Relaxed structures from a DFT study of C on Si's site near the interface of nitrided SiO2 on 4H-SiC(11-20)

They can include metastable forms and reference structures, such as a clean host or a free molecule. Learned potentials proposed many of the starting structures, and made any amorphous part.

A periodic cell (C137H8N24O120Si213), relaxed in HSE06:
502
Lattice="10.6618 10.0772 0 -10.6618 10.0772 0 0.2082 1.0451 27.3764" pbc="T T T"
Si -8.045 10.232 0.623
Si 2.631 10.251 0.616
C -7.94 12.201 0.581
C 2.711 12.218 0.581
Si 0.94 2.856 0.662
Si -0.709 5.377 0.693
Si -4.461 7.809 0.739
C -4.362 9.684 0.721
C 6.32 9.669 0.731
Si -2.649 10.473 0.741
Si 0.933 12.996 0.654
Si 4.633 5.284 0.817
Si 0.95 7.837 0.789
Si 6.318 7.808 0.758
Si 8.04 10.398 0.769
Si -4.384 12.936 0.807
Si 6.273 12.893 0.808
Si 4.599 15.345 0.798
Si -0.762 15.533 0.76
Si 0.843 17.951 0.84
N -4.443 4.574 0.918
N 0.872 4.62 0.872
N -6.029 7.021 0.925
N -0.633 7.124 0.922
N -9.675 9.618 0.892
N 1.01 9.599 0.87
N -2.808 12.219 0.928
N -4.412 14.689 0.932
N 0.838 14.764 0.88
N 4.744 7.024 0.986
N 7.856 12.162 0.955
N -0.782 17.299 1.106
C -1.727 4.651 2.131
C -7.045 9.654 2.139
C 3.626 9.657 2.137
C 0.041 12.208 2.141
Si 0.052 0.193 2.215
C 0.018 2.091 2.155
Si -1.754 2.756 2.194
C 3.595 4.638 2.235
Si -3.495 5.268 2.211
Si 1.828 5.262 2.209
C 1.906 7.145 2.224
C -3.45 7.159 2.169
C 7.434 7.23 2.191
Si -7.02 7.747 2.212
Si -1.673 7.79 2.193
Si 3.687 7.751 2.224
C 8.975 9.486 2.203
C -1.696 9.695 2.166
Si -5.287 10.34 2.212
Si 0.079 10.315 2.181
Si 5.384 10.328 2.216
Si -7.077 12.818 2.215
Si -1.749 12.844 2.191
Si 3.576 12.82 2.214
C -1.728 14.723 2.15
C 3.574 14.717 2.23
Si -3.452 15.386 2.228
Si 1.808 15.365 2.214
C 1.865 17.242 2.223
C -5.313 12.223 2.26
C 5.34 12.209 2.263
C -1.658 17.86 2.264
C -0.925 17.328 3.62
Si 0.913 2.737 3.732
Si -0.836 5.272 3.728
Si -4.363 7.792 3.739
Si 6.352 7.802 3.739
C -4.375 9.686 3.735
C 0.943 9.683 3.745
C 6.289 9.686 3.746
Si -7.942 10.292 3.72
Si -2.593 10.321 3.74
Si 2.721 10.295 3.717
Si 8.077 10.277 3.742
C -7.97 12.191 3.735
C 2.687 12.196 3.736
Si 0.912 12.838 3.728
Si -0.858 15.385 3.712
Si 0.925 17.879 3.738
C -4.377 4.647 3.768
C 0.938 4.633 3.751
Si 4.506 5.276 3.772
C -6.147 7.169 3.769
C -0.819 7.175 3.755
C 4.556 7.176 3.775
Si 0.972 7.788 3.755
C -9.719 9.686 3.766
C -2.599 12.224 3.759
C 8.069 12.196 3.757
Si -4.386 12.85 3.769
Si 6.274 12.827 3.772
C 0.922 14.738 3.756
C -4.367 14.751 3.768
Si 4.493 15.345 3.767
Si 0.06 0.237 5.298
C 0.05 2.128 5.286
Si -1.723 2.748 5.293
C -1.723 4.64 5.272
C 3.609 4.64 5.294
Si -3.497 5.277 5.292
Si 1.832 5.268 5.285
C -3.483 7.172 5.277
C 1.857 7.166 5.285
C 7.178 7.179 5.295
Si -7.054 7.794 5.284
Si -1.707 7.795 5.286
Si 3.638 7.795 5.293
C -7.047 9.683 5.268
C -1.714 9.684 5.278
C 3.616 9.684 5.268
C 8.945 9.689 5.295
Si -5.267 10.315 5.274
Si 0.061 10.315 5.284
Si 5.395 10.314 5.281
C -5.28 12.212 5.29
C 0.049 12.21 5.277
C 5.379 12.208 5.295
Si -7.061 12.827 5.278
Si -1.721 12.844 5.289
Si 3.597 12.826 5.279
C -1.72 14.74 5.27
C 3.599 14.717 5.293
Si -3.495 15.366 5.301
Si 1.82 15.35 5.286
C 1.816 17.246 5.274
Si -1.723 17.887 5.259
Si 0.942 2.755 6.819
C -4.389 4.648 6.826
C 0.944 4.643 6.821
Si -0.83 5.275 6.813
Si 4.499 5.276 6.828
C -6.164 7.171 6.821
C -0.82 7.169 6.817
C 4.509 7.172 6.833
Si -4.383 7.797 6.808
Si 0.957 7.793 6.816
Si 6.281 7.8 6.82
C -9.713 9.684 6.833
C -4.383 9.686 6.811
C 0.949 9.683 6.825
C 6.277 9.687 6.819
Si -7.939 10.315 6.815
Si -2.606 10.319 6.815
Si 2.723 10.314 6.814
Si 8.052 10.32 6.824
C -7.945 12.208 6.821
C -2.613 12.216 6.825
C 2.715 12.207 6.821
C 8.045 12.212 6.831
Si -4.391 12.838 6.823
Si 0.94 12.832 6.816
Si 6.269 12.836 6.825
C -4.386 14.726 6.829
C 0.941 14.72 6.823
Si -0.829 15.357 6.811
Si 4.495 15.352 6.823
C -0.822 17.25 6.79
Si 0.949 17.874 6.816
C -3.489 7.173 8.339
C 1.843 7.171 8.348
C 7.176 7.173 8.345
Si -1.712 7.795 8.347
Si -5.273 10.319 8.345
Si 5.387 10.32 8.349
C 1.841 17.248 8.344
Si -1.713 17.873 8.337
C 0.052 2.131 8.356
Si -1.725 2.757 8.365
C -1.722 4.645 8.352
C 3.608 4.646 8.359
Si -3.497 5.28 8.355
Si 1.832 5.276 8.355
Si -7.047 7.797 8.357
Si 3.617 7.797 8.363
C -7.05 9.687 8.355
C -1.716 9.685 8.352
C 3.611 9.687 8.356
C 8.946 9.685 8.356
Si 0.06 10.314 8.366
C -5.281 12.212 8.351
C 0.052 12.207 8.354
C 5.379 12.213 8.354
Si -7.056 12.834 8.362
Si -1.724 12.834 8.362
Si 3.604 12.834 8.362
C -1.721 14.724 8.35
C 3.606 14.723 8.357
Si -3.495 15.358 8.358
Si 1.831 15.353 8.354
Si 0.059 20.393 8.371
Si 0.934 2.752 9.896
C -4.387 4.65 9.889
C 0.94 4.641 9.888
Si -0.836 5.273 9.89
Si 4.501 5.28 9.889
C -6.148 7.176 9.893
C -0.819 7.168 9.877
C 4.515 7.176 9.898
Si -4.373 7.799 9.873
Si 0.958 7.793 9.881
Si 6.291 7.8 9.877
C -9.712 9.683 9.918
C -4.381 9.687 9.872
C 0.949 9.682 9.915
C 6.281 9.687 9.876
Si -7.937 10.315 9.901
Si -2.604 10.317 9.889
Si 2.724 10.314 9.902
Si 8.058 10.316 9.893
C -7.949 12.21 9.906
C -2.618 12.211 9.9
C 2.712 12.21 9.906
C 8.043 12.21 9.903
Si -4.394 12.839 9.882
Si 0.933 12.828 9.894
Si 6.267 12.839 9.884
C -4.387 14.727 9.891
C 0.94 14.717 9.887
Si -0.835 15.35 9.889
Si 4.5 15.357 9.887
C -0.818 17.246 9.869
Si 0.959 17.87 9.879
C 0.042 2.126 11.429
C -1.737 4.639 11.433
C 3.621 4.655 11.423
Si -3.509 5.284 11.425
Si 1.835 5.266 11.416
C -3.479 7.181 11.399
C 1.855 7.173 11.4
C 7.184 7.181 11.402
Si -7.027 7.797 11.436
Si -1.693 7.798 11.41
Si 3.635 7.797 11.439
C -7.047 9.694 11.443
C -1.718 9.69 11.428
C 3.615 9.694 11.445
C 8.944 9.689 11.431
Si -5.26 10.322 11.402
Si 5.401 10.322 11.405
C -5.279 12.224 11.411
C 0.042 12.203 11.428
C 5.382 12.223 11.412
Si -7.068 12.84 11.446
Si -1.741 12.822 11.45
Si 3.593 12.84 11.446
C -1.736 14.716 11.433
C 3.62 14.732 11.421
Si 1.835 15.343 11.415
Si -3.509 15.362 11.427
C 1.855 17.25 11.398
Si -1.693 17.875 11.406
Si -1.741 2.744 11.451
Si 0.058 10.307 11.466
Si 0.059 20.384 11.468
Si -0.816 5.283 12.941
C -0.767 7.169 12.936
C -4.363 9.692 12.939
C 6.299 9.691 12.943
Si -0.815 15.359 12.941
C -0.766 17.246 12.933
Si 0.89 2.718 12.994
C 0.931 4.622 12.959
Si 4.482 5.288 12.982
C -6.103 7.17 12.999
C 4.56 7.171 13.002
Si -4.337 7.796 12.955
Si 1.001 7.788 12.953
Si 6.326 7.795 12.958
Si -7.952 10.336 12.988
Si -2.586 10.298 12.994
Si 2.709 10.336 12.99
Si 8.077 10.297 12.997
C -7.996 12.22 13.024
C -2.642 12.203 13.024
C 2.666 12.22 13.025
C 8.021 12.202 13.026
Si -4.411 12.846 12.964
Si 0.89 12.795 12.993
Si 6.251 12.846 12.964
C -4.394 14.737 13.004
C 0.931 14.699 12.957
C 6.267 14.736 13.001
Si 4.482 15.365 12.979
Si 1.001 17.865 12.951
C 0.954 9.676 13.067
C 0.955 19.753 13.068
N -3.33 7.137 14.247
N 2.02 7.104 14.213
N -5.441 12.217 14.235
N 5.222 12.217 14.237
N 2.02 17.18 14.21
N -0.088 2.002 14.304
N 3.489 4.624 14.291
N -1.647 9.577 14.328
N 9.017 9.576 14.33
N -0.088 12.079 14.303
N 3.491 14.701 14.289
N -3.328 17.213 14.25
Si -3.417 5.382 14.445
Si 1.882 5.372 14.387
Si -1.721 7.816 14.409
Si -5.313 10.457 14.355
Si 5.35 10.456 14.358
Si 1.884 15.448 14.385
Si -3.415 15.459 14.449
Si -1.718 17.892 14.408
Si -1.667 2.766 14.517
C -1.662 4.67 14.528
Si -7.071 7.821 14.458
Si 3.591 7.822 14.462
C -7.009 9.686 14.462
C 3.652 9.687 14.463
Si -1.667 12.844 14.516
Si -7.019 12.951 14.452
Si 3.644 12.951 14.452
C -1.659 14.747 14.529
Si -0.063 10.329 14.553
Si -0.06 20.407 14.556
H -7.518 10.041 15.367
H 3.144 10.042 15.368
O -4.323 10.121 15.576
O 6.338 10.118 15.581
O 0.916 5.163 15.703
O -1.016 7.115 15.719
O 0.921 15.238 15.702
O -1.011 17.191 15.717
O -4.199 4.947 15.791
H -2.243 12.35 15.784
H 8.419 12.351 15.786
O -4.193 15.022 15.797
Si -0.681 5.509 15.895
O -6.497 7.325 15.893
O 4.166 7.327 15.897
Si -0.676 15.585 15.895
O -7.514 12.606 15.981
O 3.151 12.606 15.982
O 0.432 9.912 16.079
O 0.44 19.993 16.081
O 4.155 4.683 17.102
O 4.154 14.762 17.104
Si -4.292 10.02 17.158
Si 6.374 10.018 17.163
Si -4.928 15.132 17.212
Si 5.732 15.135 17.208
O -1.121 5.084 17.393
Si -6.044 7.598 17.415
Si 4.619 7.596 17.42
Si -7.33 13.406 17.396
Si 3.335 13.404 17.398
O -1.106 15.163 17.396
O -5.554 9.125 17.605
O 5.114 9.121 17.613
O -2.925 9.337 17.607
O 7.744 9.339 17.611
O -4.84 6.571 17.749
Si 0.519 9.977 17.714
Si 0.53 20.06 17.717
O 5.822 6.569 17.753
O -4.271 11.494 17.765
O 6.394 11.492 17.768
O 0.415 1.452 18.131
O 1.901 3.588 18.069
O 0.409 11.524 18.129
O 1.903 13.655 18.072
O -4.264 14.08 18.234
O 6.402 14.083 18.225
O -8.722 9.426 18.284
O 1.926 9.411 18.276
O 3.411 7.33 18.455
O -6.451 12.593 18.494
O 4.218 12.595 18.497
O 3.411 17.412 18.453
O -0.613 9.174 18.562
O -0.602 19.254 18.562
Si -4.845 12.651 18.703
Si 5.824 12.654 18.701
Si 0.943 2.684 19.009
Si -0.804 5.036 18.974
Si -2.16 9.297 19.02
Si 8.514 9.302 19.022
Si 0.944 12.751 19.009
Si -0.787 15.113 18.977
O 0.42 6.043 19.324
Si -7.922 8.498 19.348
Si 2.726 8.489 19.344
O 0.441 16.114 19.333
O -0.359 3.548 19.411
O -0.352 13.621 19.415
O -2.778 8.035 19.811
O -2.763 18.118 19.816
O -2.059 5.505 19.894
O -2.043 15.587 19.892
O -2.422 10.598 19.956
O 8.253 10.606 19.957
O -6.715 9.282 20.078
O 3.924 9.29 20.068
O -4.376 12.414 20.213
O 6.302 12.427 20.21
O -8.869 12.293 20.295
O 1.792 12.269 20.292
O 1.777 7.885 20.51
O 1.789 17.971 20.511
Si 0.643 6.773 20.754
Si -2.244 6.867 20.773
Si -2.224 16.947 20.773
Si 0.662 16.854 20.758
Si -3.478 11.3 20.971
Si 7.187 11.302 20.965
O -0.776 7.39 21.242
O -0.757 17.471 21.243
O 6.122 10.167 21.44
Si -6.118 9.784 21.487
Si 4.545 9.78 21.47
O -4.537 10.169 21.475
O -6.937 11.128 21.808
O 3.721 11.113 21.821
Si -8.317 11.94 21.755
Si 2.338 11.922 21.756
O 1.009 5.694 21.909
O 1.033 15.788 21.922
O -3.219 6.631 22.032
O -3.19 16.704 22.035
O -2.629 12.073 22.117
O 8.013 12.057 22.139
O 4.31 8.6 22.547
O -9.487 11.079 22.48
O 1.167 11.061 22.482
O -6.391 8.62 22.573
O 2.662 13.239 22.643
O -7.985 13.254 22.646
O -1.011 4.113 22.67
O -0.984 14.21 22.684
O 6.97 14.315 22.95
O -3.657 14.32 22.979
Si -2.376 3.29 23.061
Si -2.343 13.368 23.056
Si 0.159 5.143 23.178
Si 0.187 15.241 23.195
Si -3.851 5.816 23.296
Si -3.806 15.901 23.313
O -5.386 6.329 23.559
O 5.321 6.335 23.573
Si -5.793 7.89 23.881
Si 4.944 7.907 23.854
O -0.493 6.353 23.995
O -0.45 16.45 24.026
O -4.357 8.554 24.141
O 6.39 8.562 24.083
Si -9.657 10.87 24.073
Si 1.015 10.851 24.077
Si 2.327 3.399 24.209
O 1.187 4.523 24.247
Si 2.327 13.466 24.208
O 1.222 14.621 24.257
O -0.532 10.723 24.448
O 10.113 10.802 24.427
O -8.833 9.58 24.54
O 1.899 9.597 24.537
O -2.089 12.854 24.575
O 8.529 12.893 24.598
O -2.994 5.996 24.669
O -2.946 16.104 24.68
O -8.979 12.132 24.828
O 1.643 12.141 24.826
O -1.807 8.257 25.027
O -3.109 10.518 25.026
O 7.545 10.552 25.044
O -1.761 18.386 25.01
Si -1.584 6.662 25.122
O 4.005 8.245 25.14
O 3.609 13.808 25.111
O -7.068 13.857 25.119
Si -1.547 16.792 25.136
O -6.778 8.176 25.151
Si -3.254 8.934 25.222
Si 7.442 8.961 25.209
Si -1.777 11.404 25.203
Si 8.873 11.445 25.218
Si -7.928 9.137 25.799
Si 2.845 9.188 25.777
O -1.136 6.141 26.59
O 6.968 8.409 26.644
O -7.336 10.431 26.647
O 3.386 10.499 26.628
Si -6.614 14.087 26.648
Si 4.051 14.059 26.641
O -1.132 16.329 26.63
O -3.724 8.398 26.662
H 0.409 3.596 26.801
O 1.899 8.374 26.807
O -1.505 11.393 26.788
O 9.174 11.382 26.8
H 0.406 13.734 26.791
O 1.707 18.461 26.814
O 4.14 5.635 26.885
O 5.596 13.526 26.858
O -5.063 13.568 26.858
O 4.129 15.684 26.863
H 6 11.04 27.205
H -4.69 11.07 27.204

A periodic cell (C137H8N24O120Si213, charge -1, net moment 1 μB), relaxed in HSE06:
502
Lattice="10.6618 10.0772 0 -10.6618 10.0772 0 0.2082 1.0451 27.3764" pbc="T T T"
Si -8.029 10.246 0.615
Si 2.645 10.227 0.627
C -7.936 12.214 0.594
C 2.742 12.175 0.584
Si -0.657 15.485 0.611
N -0.526 17.124 0.65
Si 0.942 2.85 0.67
Si -0.698 5.367 0.711
Si -4.458 7.806 0.721
C -4.354 9.683 0.715
C 6.301 9.676 0.748
Si -2.647 10.481 0.742
Si 0.966 12.923 0.651
Si 0.94 17.85 0.705
Si 4.632 5.29 0.831
Si 0.949 7.827 0.8
Si 6.298 7.82 0.801
N -9.639 9.575 0.846
Si 8.021 10.395 0.802
Si 6.276 12.891 0.818
Si -4.377 12.953 0.815
N 0.911 14.653 0.847
Si 4.602 15.342 0.799
N -4.436 4.572 0.92
N 0.878 4.615 0.89
N -6.014 7.016 0.928
N -0.635 7.116 0.929
N 1.014 9.588 0.877
N -2.809 12.222 0.932
N -4.412 14.707 0.943
N 4.724 7.028 1.008
N 7.853 12.162 0.971
C 0.013 2.065 2.146
C -1.726 4.646 2.141
C -7.038 9.653 2.137
C 0.042 12.187 2.146
C -1.699 14.744 2.095
Si 0.052 0.139 2.167
Si -1.755 2.748 2.206
C 3.596 4.64 2.25
Si -3.494 5.267 2.213
Si 1.83 5.258 2.225
C 1.897 7.14 2.239
C -3.448 7.158 2.16
Si -7.024 7.739 2.208
Si 3.675 7.747 2.249
Si -1.676 7.788 2.195
C 3.621 9.649 2.158
C -1.697 9.69 2.166
Si -5.285 10.34 2.208
Si 0.076 10.306 2.188
Si 5.374 10.333 2.237
Si -7.076 12.821 2.221
Si 3.582 12.814 2.217
Si -1.74 12.867 2.178
C 3.584 14.707 2.231
Si 1.811 15.343 2.182
Si -3.423 15.412 2.221
C 1.878 17.219 2.213
C 7.357 7.279 2.273
C 8.919 9.522 2.264
C -5.311 12.228 2.261
C 5.342 12.211 2.276
C -1.963 18.071 2.627
C -0.976 17.364 3.624
Si 0.906 2.722 3.725
Si -0.838 5.271 3.735
Si -4.367 7.794 3.733
C -9.727 9.679 3.744
C -4.374 9.688 3.734
Si -7.949 10.285 3.707
Si -2.593 10.329 3.736
Si 2.712 10.297 3.727
C -7.974 12.187 3.737
C 2.68 12.199 3.74
Si 0.902 12.845 3.721
C 0.91 14.747 3.738
Si -0.874 15.415 3.658
Si 0.897 17.872 3.685
C 0.933 4.625 3.759
C -4.381 4.657 3.773
Si 4.508 5.28 3.781
C -6.146 7.172 3.77
C -0.826 7.174 3.762
C 4.521 7.177 3.81
Si 0.964 7.786 3.765
Si 6.302 7.818 3.783
C 0.937 9.678 3.755
C 6.269 9.704 3.773
Si 8.054 10.315 3.777
C -2.595 12.231 3.753
C 8.055 12.224 3.781
Si 6.267 12.841 3.783
Si -4.382 12.859 3.767
C -4.36 14.758 3.766
Si 4.488 15.349 3.764
Si 0.052 0.233 5.283
C 0.043 2.127 5.286
Si -1.729 2.758 5.303
C -1.726 4.649 5.284
C 3.605 4.638 5.301
Si -3.501 5.283 5.294
Si 1.827 5.264 5.29
C -3.487 7.177 5.278
C 1.839 7.163 5.301
C 7.163 7.185 5.316
Si -7.072 7.795 5.271
Si -1.714 7.799 5.288
Si 3.614 7.798 5.312
C -7.055 9.685 5.264
C -1.719 9.688 5.28
C 3.602 9.689 5.284
C 8.935 9.701 5.313
Si -5.273 10.317 5.267
Si 0.055 10.32 5.286
Si 5.378 10.326 5.296
C -5.282 12.215 5.289
C 0.044 12.215 5.278
C 5.366 12.219 5.307
Si -7.066 12.825 5.276
Si 3.586 12.835 5.28
Si -1.724 12.858 5.28
C 3.588 14.724 5.291
C -1.721 14.754 5.252
Si -3.497 15.372 5.3
Si 1.805 15.359 5.267
C 1.791 17.252 5.255
Si -1.738 17.897 5.275
Si 0.936 2.754 6.816
C 0.938 4.643 6.828
C -4.397 4.655 6.83
Si -0.835 5.281 6.818
Si 4.494 5.278 6.831
C -6.176 7.176 6.816
C -0.829 7.175 6.825
C 4.498 7.175 6.848
Si -4.394 7.801 6.803
Si 0.945 7.797 6.824
Si 6.271 7.805 6.832
C -9.719 9.687 6.827
C -4.39 9.69 6.81
C 0.939 9.687 6.832
C 6.267 9.694 6.832
Si -7.946 10.315 6.808
Si -2.612 10.325 6.811
Si 2.711 10.321 6.822
Si 8.045 10.326 6.834
C -7.95 12.209 6.823
C -2.617 12.222 6.822
C 2.706 12.214 6.827
C 8.037 12.22 6.842
Si -4.396 12.841 6.82
Si 0.932 12.84 6.813
Si 6.26 12.844 6.83
C -4.392 14.729 6.832
C 0.934 14.726 6.817
Si -0.837 15.365 6.798
Si 4.484 15.358 6.818
C -0.834 17.257 6.808
Si 0.938 17.876 6.803
C -3.499 7.178 8.339
Si -1.722 7.8 8.349
Si -5.28 10.322 8.341
C -1.727 14.728 8.347
Si 1.823 15.358 8.345
C 1.833 17.252 8.339
Si -1.719 17.877 8.344
C 0.045 2.133 8.358
Si -1.731 2.761 8.369
C -1.729 4.65 8.358
C 3.602 4.648 8.364
Si -3.504 5.285 8.355
Si 1.827 5.278 8.356
C 1.835 7.173 8.356
C 7.168 7.177 8.356
Si -7.055 7.8 8.352
Si 3.608 7.801 8.37
C -7.056 9.69 8.354
C -1.724 9.69 8.354
C 3.602 9.691 8.365
C 8.939 9.689 8.366
Si 0.051 10.32 8.368
Si 5.378 10.325 8.356
C -5.286 12.215 8.352
C 0.045 12.212 8.355
C 5.37 12.218 8.361
Si -7.062 12.836 8.36
Si -1.73 12.84 8.357
Si 3.596 12.84 8.363
C 3.599 14.728 8.358
Si -3.501 15.362 8.356
Si 0.053 20.394 8.365
Si 0.928 2.754 9.894
C 0.933 4.644 9.892
C -4.394 4.654 9.892
Si -0.842 5.277 9.891
Si 4.496 5.282 9.89
C -6.155 7.18 9.892
C -0.827 7.173 9.881
C 4.509 7.179 9.905
Si -4.38 7.803 9.872
Si 0.951 7.796 9.884
Si 6.284 7.803 9.883
C -9.717 9.685 9.916
C -4.387 9.691 9.872
C 0.942 9.686 9.919
C 6.274 9.691 9.883
Si -7.942 10.317 9.898
Si -2.611 10.322 9.889
Si 2.717 10.319 9.905
Si 8.052 10.32 9.897
C -7.955 12.212 9.908
C -2.624 12.215 9.901
C 2.705 12.214 9.911
C 8.036 12.214 9.909
Si -4.4 12.842 9.881
Si 0.926 12.833 9.893
Si 6.26 12.843 9.886
C -4.392 14.73 9.893
C 0.934 14.722 9.885
Si -0.841 15.354 9.883
Si 4.493 15.361 9.885
C -0.823 17.249 9.877
Si 0.953 17.873 9.874
C 0.037 2.129 11.43
C -1.742 4.642 11.436
C 3.616 4.657 11.426
Si -3.514 5.288 11.425
Si 1.831 5.268 11.416
C -3.485 7.184 11.401
C 1.849 7.176 11.404
C 7.179 7.183 11.407
Si -7.032 7.799 11.433
Si -1.699 7.801 11.411
Si 3.629 7.8 11.441
C -7.052 9.697 11.444
C -1.724 9.693 11.431
C 8.939 9.692 11.435
Si -5.266 10.325 11.4
Si 5.395 10.326 11.408
C -5.284 12.226 11.412
C 0.037 12.207 11.43
C 5.376 12.227 11.416
Si -7.073 12.842 11.445
Si -1.746 12.825 11.448
Si 3.587 12.844 11.448
C -1.741 14.719 11.431
C 3.615 14.735 11.423
Si 1.83 15.346 11.411
Si -3.513 15.364 11.424
C 1.85 17.253 11.397
Si -1.697 17.877 11.409
Si -1.746 2.747 11.453
C 3.608 9.698 11.45
Si 0.052 10.31 11.467
Si 0.054 20.386 11.465
Si -0.819 5.285 12.94
C -0.772 7.171 12.939
C -4.367 9.693 12.939
C 6.294 9.694 12.946
Si -0.819 15.362 12.937
C -0.77 17.248 12.936
Si 0.997 17.866 12.949
Si 0.886 2.72 12.993
C 0.928 4.624 12.96
Si 4.479 5.29 12.981
C -6.107 7.173 12.999
C 4.555 7.173 13.005
Si -4.342 7.797 12.955
Si 0.996 7.79 12.955
Si 6.321 7.798 12.96
Si -7.956 10.337 12.987
Si -2.59 10.299 12.996
Si 2.704 10.339 12.992
Si 8.072 10.299 12.998
C -8 12.222 13.026
C -2.646 12.205 13.025
C 2.661 12.223 13.029
C 8.015 12.204 13.029
Si -4.415 12.848 12.962
Si 0.885 12.798 12.993
Si 6.246 12.849 12.965
C -4.398 14.738 13.002
C 0.928 14.702 12.956
C 6.263 14.739 13.003
Si 4.477 15.367 12.979
C 0.95 9.678 13.069
C 0.951 19.755 13.066
N 2.016 7.106 14.216
N -5.443 12.218 14.237
N 5.219 12.22 14.239
N 2.016 17.182 14.211
N -0.091 2.003 14.304
N 3.488 4.625 14.292
N -3.335 7.138 14.251
N -1.65 9.578 14.332
N 9.013 9.578 14.332
N -0.092 12.081 14.305
N 3.487 14.703 14.292
N -3.332 17.216 14.253
Si -3.419 5.382 14.444
Si 1.881 5.372 14.385
Si -1.724 7.816 14.412
Si -5.316 10.457 14.353
Si 5.345 10.459 14.359
Si -3.418 15.461 14.442
Si 1.88 15.45 14.383
Si -1.722 17.893 14.409
Si -1.67 2.768 14.516
C -1.663 4.67 14.527
Si -7.074 7.822 14.457
Si 3.588 7.823 14.461
C -7.012 9.688 14.462
C 3.649 9.689 14.467
Si -1.671 12.845 14.514
Si -7.022 12.952 14.451
Si 3.641 12.953 14.454
C -1.663 14.748 14.525
Si -0.064 20.408 14.55
Si -0.064 10.331 14.553
H -7.521 10.042 15.367
H 3.14 10.043 15.373
O -4.324 10.118 15.573
O 6.337 10.127 15.581
O 0.919 5.161 15.703
O -1.02 7.111 15.722
O 0.918 15.239 15.701
O -1.016 17.191 15.719
O -4.194 4.938 15.791
H -2.248 12.356 15.784
H 8.419 12.355 15.788
O -4.199 15.022 15.786
Si -0.679 5.505 15.892
O -6.497 7.325 15.892
O 4.169 7.326 15.894
Si -0.68 15.584 15.891
O -7.513 12.606 15.983
O 3.156 12.605 15.987
O 0.442 9.914 16.078
O 0.438 19.994 16.074
O 4.16 4.68 17.108
O 4.161 14.758 17.11
Si -4.278 10.009 17.153
Si 6.379 10.018 17.161
Si -4.923 15.131 17.204
Si 5.741 15.129 17.209
O -1.104 5.065 17.389
Si -6.035 7.593 17.412
Si 4.626 7.595 17.415
Si -7.317 13.397 17.4
Si 3.343 13.399 17.404
O -1.113 15.151 17.388
O -5.543 9.118 17.604
O 5.12 9.119 17.61
O -2.914 9.313 17.595
O 7.749 9.335 17.601
O -4.828 6.568 17.741
O 5.83 6.567 17.747
Si 0.535 9.972 17.713
Si 0.534 20.049 17.707
O -4.244 11.482 17.762
O 6.402 11.489 17.774
O 0.435 1.437 18.14
O 1.922 3.569 18.09
O 0.416 11.516 18.137
O 1.912 13.648 18.078
O -4.247 14.076 18.214
O 6.411 14.08 18.229
O -8.721 9.396 18.256
O 1.945 9.416 18.279
O 3.419 7.327 18.45
O -0.596 9.153 18.546
O -6.424 12.58 18.485
O 4.229 12.593 18.503
O 3.428 17.399 18.455
O -0.598 19.242 18.55
Si -4.819 12.646 18.69
Si 5.836 12.651 18.709
Si 0.964 2.662 19.026
Si -0.775 5.02 18.968
Si -2.143 9.276 19.006
Si 8.519 9.293 19.012
Si 0.951 12.745 19.016
Si -0.786 15.108 18.967
O 0.45 6.028 19.313
Si -7.921 8.486 19.335
Si 2.746 8.489 19.345
O 0.442 16.114 19.308
O -0.336 3.533 19.417
O -0.346 13.618 19.409
O -2.759 8.019 19.807
O -2.762 18.11 19.804
O -2.032 5.491 19.878
O -2.397 10.588 19.928
O 8.266 10.6 19.943
O -2.039 15.581 19.883
O -6.73 9.302 20.05
O 3.954 9.272 20.073
O -4.336 12.425 20.196
O 6.323 12.424 20.215
O -8.856 12.26 20.314
O 1.797 12.265 20.299
O 1.795 7.882 20.505
O 1.795 17.959 20.5
Si 0.668 6.762 20.743
Si 0.665 16.842 20.741
Si -2.217 6.847 20.763
Si -2.221 16.942 20.765
Si -3.452 11.292 20.942
Si 7.213 11.297 20.965
O -0.751 7.381 21.225
O -0.751 17.468 21.223
O -4.525 10.167 21.413
O 6.148 10.164 21.443
Si -6.099 9.773 21.455
Si 4.571 9.774 21.475
O -6.931 11.093 21.834
O 3.745 11.111 21.801
Si -8.308 11.915 21.782
Si 2.358 11.914 21.759
O 1.034 5.685 21.897
O 1.033 15.758 21.887
O -3.174 6.576 22.021
O -3.192 16.7 22.019
O -2.609 12.035 22.105
O 8.061 12.045 22.125
O -6.293 8.568 22.508
O 1.197 11.045 22.488
O -9.483 11.07 22.517
O 4.337 8.606 22.561
O 2.691 13.229 22.642
O -0.962 14.152 22.641
O -0.964 4.101 22.695
O -7.965 13.233 22.659
O -3.651 14.295 22.901
Si -2.337 13.346 23.027
O 7.03 14.277 23
Si -2.314 3.25 23.083
Si 0.199 5.149 23.183
Si 0.188 15.203 23.161
Si -3.785 5.786 23.312
Si -3.816 15.868 23.279
O 5.311 6.311 23.534
O -5.314 6.314 23.565
Si -5.639 7.904 23.823
Si 4.952 7.881 23.865
O -0.448 6.37 23.991
O -4.161 8.509 24.009
O -0.494 16.401 23.958
O 6.397 8.512 24.134
Si -9.596 10.849 24.119
Si 1.033 10.847 24.085
Si 2.352 3.403 24.222
O 1.243 4.557 24.248
Si 2.347 13.462 24.207
O 1.227 14.605 24.231
O -0.519 10.752 24.443
O -8.659 9.624 24.541
O 10.193 10.688 24.522
O 1.894 9.581 24.552
O 8.617 12.804 24.594
O -2.106 12.859 24.558
O -2.925 5.995 24.675
O -2.974 16.024 24.652
O 1.678 12.13 24.825
O -8.994 12.162 24.847
O -3.085 10.514 25.025
Si -1.523 6.662 25.141
O 3.988 8.206 25.136
O -6.518 8.323 25.115
O -1.728 8.261 25.1
O 7.613 10.471 25.052
O 3.622 13.811 25.113
O -7.039 13.852 25.126
Si -1.554 16.662 25.137
O -1.766 18.261 25.071
Si -3.192 8.926 25.208
Si -1.768 11.422 25.204
Si 7.467 8.886 25.26
Si 8.933 11.365 25.258
Si -7.69 9.235 25.781
Si 2.844 9.159 25.789
O -1.093 6.112 26.599
O -3.755 8.404 26.62
O 3.395 10.464 26.64
O -7.2 10.582 26.61
Si 4.063 14.047 26.649
O -1.125 16.031 26.553
O 6.955 8.392 26.698
Si -6.607 14.092 26.664
H 0.422 3.606 26.799
O 1.893 8.352 26.818
O -1.498 11.411 26.787
O 9.172 11.369 26.847
H 0.448 13.616 26.795
O 2.122 18.464 26.824
O 4.14 5.64 26.897
O 5.611 13.52 26.861
O -5.054 13.58 26.866
O 4.142 15.671 26.864
H 5.984 11.047 27.22
H -4.687 11.074 27.203
